Relaxed structures from a DFT study of self-trapped holes (a peroxide at charge +2) in amorphous In-Ga-Zn oxide (In:Ga:Zn = 1:4:1)

They can include metastable forms and reference structures, such as a clean host or a free molecule. Learned potentials proposed many of the starting structures, and made any amorphous part.

A periodic cell (Ga48In12O102Zn12, charge +1, net moment 1 μB), relaxed in HSE06:
174
Lattice="12.9534 0 0 0 12.9534 0 0 0 12.9534" pbc="T T T"
O 12.228 5.185 0.05
O 3.679 12.031 0.016
O 4.685 5.511 0.232
O 1.715 8.976 0.326
Ga 0.28 10.118 0.343
O 8.849 9.104 0.538
O 9.998 6.539 0.775
O 2.627 3.424 0.904
Ga 2.811 5.306 1.069
O 7.441 6.315 1.325
Zn 10.625 8.311 1.359
Zn 7.361 9.995 1.459
O 1.278 0.242 1.557
In 7.206 1.772 1.605
Ga 9.694 12.466 1.646
O 5.908 3.38 1.715
O 10.246 3.695 1.722
Zn 5.66 6.869 1.777
O 9.191 1.287 1.869
O 3.711 6.829 1.9
Zn 2.816 8.708 1.936
In 2.929 11.971 1.91
In 12.38 4.633 1.98
O 0.65 10.758 2.082
O 11.382 0.085 2.182
O 12.715 2.627 2.216
O 8.285 11.523 2.348
O 1.407 5.36 2.371
Ga 10.921 2.005 2.488
In 1.838 2.101 2.458
O 3.787 10.253 2.458
In 9.239 5.434 2.57
O 6.354 8.8 2.731
O 3.608 0.815 2.784
Ga 12.943 12.409 2.938
O 11.297 8.812 3.055
O 1.631 8.047 3.309
O 6.578 0.783 3.368
Zn 6.126 4.37 3.401
O 11.284 5.616 3.436
O 8.937 7.309 3.567
In 0.18 9.432 3.719
Ga 4.923 1.429 3.873
O 8.011 4.172 3.9
Ga 1.748 6.335 3.884
O 5.867 6.309 3.926
Ga 7.192 7.635 3.922
Zn 4.983 9.855 3.904
Ga 7.674 12.292 3.906
O 1.061 0.534 4.062
O 4.748 3.223 4.19
O 11.137 2.02 4.332
O 1.702 3.151 4.279
Ga 10.078 8.514 4.386
O 12.338 11.33 4.372
O 3.24 5.634 4.745
Zn 0.099 2.11 4.841
O 6.56 11.111 4.796
Ga 3.207 3.797 5.023
O 9.226 10 5.012
O 9.104 12.748 4.96
Ga 11.764 6.041 5.127
O 4.093 8.454 5.123
Zn 2.571 12.838 5.13
Ga 4.618 6.718 5.344
O 3.61 11.13 5.25
O 0.655 6.226 5.387
O 4.379 0.824 5.573
Ga 10.12 1.252 5.608
Ga 8.028 3.829 5.728
O 11.128 7.699 5.667
O 7.256 8.152 5.689
O 1.093 9.657 5.666
Ga 2.915 9.575 6.029
Ga 7.548 9.944 6.065
Ga 0.128 11.229 6.061
Ga 9.998 11.399 6.102
O 11.322 4.851 6.415
In 5.227 11.92 6.381
O 9.169 2.519 6.495
O 8.446 5.439 6.521
O 6.609 2.947 6.568
O 1.343 12.467 6.628
O 3.498 3.263 6.75
O 10.832 0.043 6.831
O 12.699 2.08 6.775
O 11.55 10.541 6.816
Ga 5.03 2.068 6.923
O 5.379 6.076 6.893
O 5.947 10.086 7.079
Ga 1.25 6.168 7.184
O 8.686 10.811 7.331
O 6.357 0.451 7.448
In 7.191 6.878 7.379
Ga 12.244 3.688 7.538
In 11.611 8.681 7.54
O 0.984 4.421 7.715
O 2.961 6.455 7.663
Ga 0.661 0.764 7.76
In 9.979 5.605 7.918
O 2.942 9.417 7.871
In 7.874 1.791 8.057
O 0.129 7.315 8.094
O 4.255 11.982 8.243
Ga 2.369 3.292 8.262
O 10.106 7.645 8.415
Ga 4.46 5.445 8.466
O 4.427 1.709 8.672
Ga 10.942 0.164 8.768
O 7.256 8.444 8.792
O 12.74 12.499 8.817
O 1.483 1.858 8.942
O 11.239 4.339 8.946
Ga 6.143 9.898 8.865
O 9.074 0.184 8.954
O 5.938 4.252 8.985
Zn 3.303 7.854 9.013
Ga 3.307 10.719 9.081
Ga 8.557 11.368 9.1
Ga 5.516 0.101 9.185
O 8.238 6.123 9.166
O 8.587 3.337 9.333
O 3.442 4.163 9.42
O 11.408 1.833 9.486
O 12.416 9.534 9.611
O 6.789 11.492 9.572
Ga 8.824 7.993 9.75
O 4.712 6.722 9.818
Ga 4.937 2.978 9.897
Ga 7.452 4.678 9.934
Ga 0.172 7.867 9.884
O 6.61 1.588 10.018
Ga 10.272 3.175 10.085
O 4.72 9.693 10.059
O 9.075 9.891 10.165
Ga 12.909 11.24 10.206
O 2.057 11.42 10.193
O 1.914 8.066 10.371
O 10.97 11.913 10.436
Zn 0.234 2.068 10.536
O 4.698 12.724 10.842
O 12.399 6.524 10.906
O 1.229 3.666 11.223
Ga 2.92 12.585 11.341
O 9.483 7.353 11.39
Ga 7.575 1.498 11.548
O 9.422 1.656 11.52
O 10.046 4.412 11.468
O 6.586 5.088 11.522
Ga 5.35 6.531 11.549
Ga 10.677 0.304 11.685
O 2.035 1.174 11.733
O 4.556 3.008 11.74
Ga 0.576 5.276 11.747
O 6.732 7.841 11.841
Ga 5.491 9.247 11.752
In 10.047 10.126 11.935
Ga 10.798 6.045 12.018
O 12.089 1.375 12.067
Ga 2.704 2.88 12.084
Ga 2.447 7.849 12.075
O 0.277 11.482 12.065
O 4.243 8.019 12.306
Ga 5.474 12.198 12.445
O 2.048 6.092 12.507
O 7.534 2.957 12.722
Zn 0.467 0.352 12.845
O 6.163 10.543 12.821
O 6.776 0.441 12.895
Zn 9.534 3.277 12.932
Ga 5.867 3.968 12.897
Ga 8.291 7.359 12.936
O 11.646 9.281 12.943
O 9.911 12.01 12.855
